Relaxed structures: Fm-3m Ag(111) on Imm2 Cu2GeTe3(010)

11 cells of Ag(111) on 3 of Cu2GeTe3(010), with [21-3] along [10-1]; the film is strained by +0.2% and −5.0% in the plane and +2.1% along its normal. The learned potential PET-MAD placed the film on the substrate, for up to three pairs of terminations. DFT then relaxed up to 6 Å on each side of the interface, with the rest of the substrate held and the rest of the film rigid, and the same atoms of each slab alone.

The interface (Ag55Cu12Ge6Te18), relaxed in r2SCAN+rVV10:
91
Lattice="4.2799 5.8861 0 -8.5597 5.8861 0 0 0 35.84" pbc="T T F"
Te -2.147 4.366 6.557
Te 2.133 4.366 6.557
Te -2.147 10.252 6.557
Cu -4.285 5.487 7.237
Cu -0.005 5.487 7.237
Cu -4.285 11.373 7.237
Ge -2.143 3.132 8.811
Ge 2.137 3.132 8.811
Ge -2.143 9.018 8.811
Te -0.003 1.495 8.857
Te -4.283 7.382 8.857
Te -0.003 7.381 8.857
Cu 0.002 0.016 10.936
Cu -4.278 5.902 10.936
Cu 0.002 5.902 10.936
Te -6.418 4.535 11.012
Te -2.139 4.535 11.012
Te 2.141 4.535 11.012
Te -0.015 1.572 12.938
Te -4.262 7.496 12.92
Te 0.005 7.492 12.922
Cu 2.13 2.929 13.009
Cu -2.126 8.865 13.048
Cu -2.135 2.97 13.055
Ge 4.239 5.908 15.032
Ge -0.023 6.045 15.075
Ge -4.265 6.066 15.085
Te 2.039 4.325 15.15
Te -6.363 4.389 15.193
Te -2.142 4.396 15.203
Te -0.147 1.511 17.227
Cu 1.983 2.848 17.227
Te -4.241 7.744 17.153
Te 0.076 7.566 17.278
Cu -2.022 9.086 17.448
Cu -2.083 3.289 17.492
Ag -4.96 4.573 19.44
Ag -2.226 5.121 19.526
Ag 0.513 5.694 19.516
Ag -6.872 6.747 19.526
Ag -3.392 9.955 19.598
Ag -0.28 3.088 19.676
Ag 2.441 3.562 19.72
Ag 3.244 6.188 19.681
Ag -2.985 2.5 19.827
Ag -4.178 7.206 19.817
Ag -1.487 7.814 19.759
Ag 0.187 1.457 22.048
Ag -6.414 5.211 21.967
Ag -0.976 6.263 22.033
Ag -1.756 3.601 22.098
Ag 0.956 4.149 22.061
Ag -3.69 5.708 22.069
Ag 1.742 6.791 22.075
Ag -5.673 7.869 22.096
Ag -2.951 8.413 22.105
Ag -0.227 8.949 22.115
Ag -4.859 10.555 22.07
Ag -1.295 2.081 24.467
Ag 1.429 2.616 24.467
Ag -3.24 4.221 24.467
Ag -0.517 4.756 24.467
Ag 2.207 5.292 24.467
Ag -7.909 5.827 24.467
Ag -5.186 6.362 24.467
Ag -2.462 6.897 24.467
Ag 0.262 7.432 24.467
Ag -4.407 9.037 24.467
Ag -1.684 9.572 24.467
Ag -2.809 2.66 26.855
Ag -0.085 3.195 26.855
Ag 2.638 3.73 26.855
Ag -4.754 4.801 26.855
Ag -2.031 5.336 26.855
Ag 0.693 5.871 26.855
Ag 3.416 6.406 26.855
Ag -6.7 6.941 26.855
Ag -3.976 7.476 26.855
Ag -1.253 8.011 26.855
Ag -3.198 10.152 26.855
Ag 0.334 1.627 29.276
Ag -4.335 3.233 29.276
Ag -1.611 3.768 29.276
Ag 1.112 4.303 29.276
Ag -6.28 5.373 29.276
Ag -3.557 5.908 29.276
Ag -0.833 6.443 29.276
Ag 1.891 6.979 29.276
Ag -5.502 8.049 29.276
Ag -2.778 8.584 29.276
Ag -4.724 10.724 29.276

The strained slab of Fm-3m Ag(111) alone (Ag55), relaxed in r2SCAN+rVV10:
55
Lattice="4.2799 5.8861 0 -8.5597 5.8861 0 0 0 23.04" pbc="T T F"
Ag -2.982 2.467 6.713
Ag -0.258 3.001 6.71
Ag 2.465 3.536 6.715
Ag -4.926 4.608 6.714
Ag -2.204 5.143 6.715
Ag 0.521 5.676 6.715
Ag 3.242 6.212 6.714
Ag -6.873 6.747 6.712
Ag -4.15 7.285 6.716
Ag -1.426 7.818 6.711
Ag -3.371 9.959 6.715
Ag 0.172 1.443 9.127
Ag -1.772 3.583 9.128
Ag 0.952 4.119 9.128
Ag -6.44 5.189 9.128
Ag -3.716 5.723 9.129
Ag -0.994 6.259 9.127
Ag 1.729 6.794 9.13
Ag -5.664 7.864 9.13
Ag -2.94 8.399 9.13
Ag -0.216 8.935 9.128
Ag -4.884 10.539 9.132
Ag -1.337 2.031 11.521
Ag 1.386 2.566 11.521
Ag -3.283 4.172 11.521
Ag -0.559 4.707 11.521
Ag 2.164 5.242 11.521
Ag -7.952 5.777 11.521
Ag -5.228 6.312 11.521
Ag -2.505 6.847 11.521
Ag 0.219 7.382 11.521
Ag -4.45 8.988 11.521
Ag -1.726 9.523 11.521
Ag -2.852 2.61 13.909
Ag -0.128 3.146 13.909
Ag 2.596 3.681 13.909
Ag -4.797 4.751 13.909
Ag -2.073 5.286 13.909
Ag 0.65 5.821 13.909
Ag 3.374 6.356 13.909
Ag -6.742 6.891 13.909
Ag -4.019 7.426 13.909
Ag -1.295 7.961 13.909
Ag -3.241 10.102 13.909
Ag 0.292 1.578 16.33
Ag -4.377 3.183 16.33
Ag -1.654 3.718 16.33
Ag 1.07 4.253 16.33
Ag -6.323 5.324 16.33
Ag -3.599 5.859 16.33
Ag -0.875 6.394 16.33
Ag 1.848 6.929 16.33
Ag -5.545 7.999 16.33
Ag -2.821 8.534 16.33
Ag -4.766 10.675 16.33
